Relaxed surfaces of Ag2CdSiTe4 (I-4)

Miller indices refer to the conventional cell with roughly a = 6.4 Å, c = 12.2 Å. A slab's termination, or an adsorbate's site, needn't be the most stable one. Unless it was free, the lattice is the bulk crystal's, which may come from another functional.

A (101) slab (6 Ag, 3 Cd, 3 Si and 12 Te atoms), relaxed in r2SCAN with the first 11 atoms held:
24
Lattice="6.4052 0 0 -3.2026 6.9479 0 0 0 30.6089" pbc="T T F"
Ag 3.203 2.736 12.041
Te 1.453 0.673 12.884
Cd 0 5.472 13.462
Te 4.902 3.209 14.258
Si 0 1.26 14.883
Te 1.749 6.235 15.552
Ag 3.203 3.995 16.304
Te 1.503 1.87 16.837
Ag 0 6.731 17.725
Te -1.749 4.668 18.568
Cd 0 2.519 19.146
Te 1.405 3.548 7.245
Te -1.482 5.981 8.352
Cd 2.847 1.575 8.5
Si 0.054 4.173 9.205
Te 5.076 2.169 10.047
Ag -3.014 6.811 10.448
Te 1.528 4.849 11.195
Te 4.911 0.206 19.905
Si 3.214 5.21 20.582
Te 1.888 3.114 21.229
Ag 2.865 0.439 21.623
Ag -0.091 4.508 22.272
Te -2.251 5.911 22.833

A (110) slab (12 Ag, 6 Cd, 6 Si and 24 Te atoms), relaxed in r2SCAN with the first 24 atoms held:
48
Lattice="9.0583 0 0 0 12.3315 0 0 0 27.9875" pbc="T T F"
Te 6.759 1.641 11.555
Te 2.229 7.807 11.555
Cd 0 0 11.729
Ag 4.529 0 11.729
Ag 0 6.166 11.729
Cd 4.529 6.166 11.729
Te 2.3 1.641 11.903
Te 6.829 7.807 11.903
Si 2.265 3.083 13.994
Ag 6.794 3.083 13.994
Te 0.174 4.525 13.959
Te 4.355 4.525 14.029
Ag 2.265 9.249 13.994
Si 6.794 9.249 13.994
Te 4.703 10.691 13.959
Te 8.884 10.691 14.029
Te 2.229 1.641 16.084
Te 6.759 7.807 16.084
Ag 0 0 16.258
Cd 4.529 0 16.258
Cd 0 6.166 16.258
Ag 4.529 6.166 16.258
Te 6.829 1.641 16.433
Te 2.3 7.807 16.433
Te 6.471 1.836 7.268
Te 2.445 8.109 7.347
Ag 8.244 0.092 8.073
Cd 0.743 6.322 8.297
Te 4.891 4.873 9.219
Te 4.072 11.165 9.193
Si 6.64 3.029 9.39
Si 2.33 9.389 9.504
Te 9.044 10.446 9.605
Te 8.954 4.221 9.686
Ag 2.677 3.564 9.995
Ag 6.146 9.863 10.251
Ag 2.912 3.697 17.737
Ag 6.381 9.729 17.993
Te 0.104 10.387 18.301
Te 0.014 4.28 18.383
Si 6.728 3.223 18.483
Si 2.418 9.194 18.597
Te 4.987 4.999 18.794
Te 4.168 11.038 18.769
Cd 8.316 0.157 19.691
Ag 0.814 6.258 19.914
Te 6.614 1.943 20.641
Te 2.587 8.001 20.72

A (101) slab (12 Ag, 6 Cd, 6 Si and 24 Te atoms), relaxed in r2SCAN with the first 26 atoms held:
48
Lattice="7.6505 0 0 -2.2878 11.634 0 0 0 31.4525" pbc="T T F"
Ag 4.969 1.236 11.463
Ag 0 7.053 11.463
Te 3.75 3.669 11.996
Te -1.219 9.486 11.996
Ag 1.144 2.999 12.884
Ag 3.825 8.816 12.884
Te 0.003 5.452 13.728
Te 2.684 11.269 13.728
Cd 4.969 4.762 14.305
Cd 0 10.579 14.305
Te 0.862 1.258 15.101
Te 3.544 7.075 15.101
Si 6.113 0.709 15.726
Si 1.144 6.526 15.726
Te 4.93 2.854 16.395
Te -0.039 8.671 16.395
Ag 2.288 2.472 17.147
Ag 4.969 8.289 17.147
Te 1.069 4.905 17.681
Te 3.75 10.722 17.681
Ag 6.113 4.235 18.568
Ag 1.144 10.052 18.568
Te 2.29 0.871 19.412
Te 4.972 6.688 19.412
Cd 7.257 0.181 19.989
Cd 2.288 5.998 19.989
Te -1.984 10.201 7.866
Te 2.769 4.529 7.966
Ag 3.844 2.337 9.038
Cd 3.482 9.371 9.189
Cd 0.383 3.845 9.288
Te 6.245 5.97 9.257
Te 1.414 11.343 9.34
Si -1.022 11.033 10.003
Si 3.951 5.319 10.071
Te 0.036 1.539 10.745
Te 2.657 7.376 10.816
Te 5.863 2.513 20.726
Te 0.791 8.295 20.701
Si 3.434 2.062 21.397
Si 6.06 7.68 21.491
Te 4.738 9.821 22.021
Te 2.356 4.201 22.149
Ag -0.368 4.308 22.254
Ag 1.905 10.081 22.378
Ag -0.816 11.069 23.028
Te 6.052 6.363 23.513
Te 3.655 0.805 23.581

A (102) slab (10 Ag, 5 Cd, 5 Si and 20 Te atoms), relaxed in r2SCAN with the first 8 atoms held:
40
Lattice="6.4052 0 0 0 17.7813 0 0 0 23.5983" pbc="T T F"
Te 4.706 6.367 11.642
Ag 0 4.107 11.816
Ag 0 8.552 11.816
Te 4.952 10.914 11.82
Si 0 12.997 11.816
Te 4.902 15.044 11.848
Cd 0 17.443 11.816
Te 4.656 1.882 11.956
Te 4.884 2.176 6.873
Te 4.614 11.153 6.918
Te 4.355 15.99 7.342
Te 4.482 6.607 7.516
Ag 5.904 9.046 8.026
Ag 5.432 13.526 7.974
Cd 6.045 4.415 8.142
Si 5.503 0.19 8.218
Te 1.294 17.755 9.318
Ag 3.616 1.864 9.35
Cd 3.408 10.974 9.354
Si 3.138 6.478 9.62
Te 1.272 12.997 9.631
Ag 3.243 14.896 9.626
Te 1.902 4.217 9.692
Te 1.723 8.563 9.654
Te 1.56 13.197 13.81
Si 3.121 1.761 14.049
Cd 3.225 6.129 14.038
Ag 3.197 10.968 13.991
Te 1.766 17.405 14.034
Te 1.639 3.846 14.06
Te 1.583 8.551 14.128
Ag 3.785 15.34 14.376
Si 5.983 8.508 15.514
Ag 5.788 4 15.578
Ag 5.862 17.164 15.641
Cd 5.902 13.11 15.652
Te 4.406 1.752 16.152
Te 4.823 10.485 16.311
Te 4.9 6.467 16.357
Te 4.623 15.074 16.941

A (121) slab (8 Ag, 4 Cd, 4 Si and 16 Te atoms), relaxed in r2SCAN with the first 13 atoms held:
32
Lattice="7.6505 0 0 0.3935 11.8503 0 0 0 25.1483" pbc="T T F"
Te 5.365 7.717 10.797
Cd 2.681 6.835 10.973
Te 3.75 0.237 11.213
Ag 1.537 11.074 11.67
Te 2.642 4.158 11.891
Ag 7.65 3.462 12.368
Te 1.256 8.482 12.78
Si 6.507 7.701 13.065
Te 7.653 0.971 13.587
Cd 4.969 0.089 13.763
Te 6.431 5.342 14.003
Ag 3.825 4.328 14.461
Te 5.323 9.262 14.682
Te 3.716 10.186 6.87
Te 2.759 2.708 8.003
Si 1.934 9.271 8.14
Te 1.72 6.803 8.258
Cd 0.524 1.444 8.931
Te 7.774 10.645 9.174
Ag 4.833 10.099 9.377
Ag 7.094 5.974 9.549
Te 6.274 3.313 9.9
Si 3.815 2.618 10.244
Te 3.494 1.771 15.379
Ag 2.456 8.429 15.362
Si 1.169 0.874 15.902
Cd 0.78 4.942 15.935
Ag 7.512 9.56 16.092
Te 3.102 6.072 16.568
Ag 5.452 2.046 17.09
Te 2.008 10.604 17.148
Te 0.313 2.596 17.55
